Relaxed surfaces of Ba2GaTaO6 (Fm-3m)

Miller indices refer to the conventional cell with roughly a = 8.1 Å. A slab's termination, or an adsorbate's site, needn't be the most stable one. Unless it was free, the lattice is the bulk crystal's, which may come from another functional.

A (210) slab (12 Ba, 6 Ga, 36 O and 6 Ta atoms), relaxed in r2SCAN with the first 30 atoms held:
60
Lattice="8.062 0 0 -4.031 9.0135 0 0 0 27.4975" pbc="T T F"
Ga 0 3.605 11.492
O 2.03 3.605 11.492
Ta 4.031 3.605 11.492
O 6.031 3.605 11.492
O 0 8.105 11.505
O 4.031 8.119 11.479
Ba 2.015 0.901 12.393
Ba 6.046 0.901 12.393
O 0 5.422 12.4
O 4.031 5.395 12.387
O 0 2.697 13.308
O 4.031 2.711 13.281
O -2.001 7.211 13.295
Ta 0 7.211 13.295
O 2.001 7.211 13.295
Ga 4.031 7.211 13.295
O 0 0.013 14.203
Ba -2.015 4.507 14.196
Ba 2.015 4.507 14.196
O 0 9 14.189
Ta 0 1.803 15.097
O 2.001 1.803 15.097
Ga 4.031 1.803 15.097
O 6.061 1.803 15.097
O 0 6.316 15.084
O 4.031 6.303 15.111
O 0 3.592 15.992
O 4.031 3.619 16.005
Ba -2.015 8.112 15.999
Ba 2.015 8.112 15.999
O 0 1.13 8.05
Ba 1.865 2.783 8.894
Ba 6.197 2.783 8.894
O 4.031 7.271 8.864
Ta 4.031 8.975 9.506
O 2.19 0.004 9.558
O 5.872 0.004 9.558
O 0 4.426 9.693
O 4.031 4.362 9.719
Ga 4.031 0.106 9.962
O 4.031 1.84 10.543
Ba -2.086 6.267 10.489
Ba 2.086 6.267 10.489
O 0 1.765 10.653
Ga 0 5.539 16.789
O 4.031 0.897 16.949
O 0 1.001 16.943
O -1.965 5.326 16.909
O 1.965 5.326 16.909
Ta 4.031 5.387 17.013
O 4.031 7.192 17.685
O 0 7.17 17.845
Ba 2.12 2.783 17.964
Ba 5.942 2.783 17.964
Ga 4.031 8.833 18.412
Ta 4.031 0.007 18.614
O 4.031 4.396 18.568
O 1.919 0.029 18.705
O 6.143 0.029 18.705
O 4.031 1.489 19.653
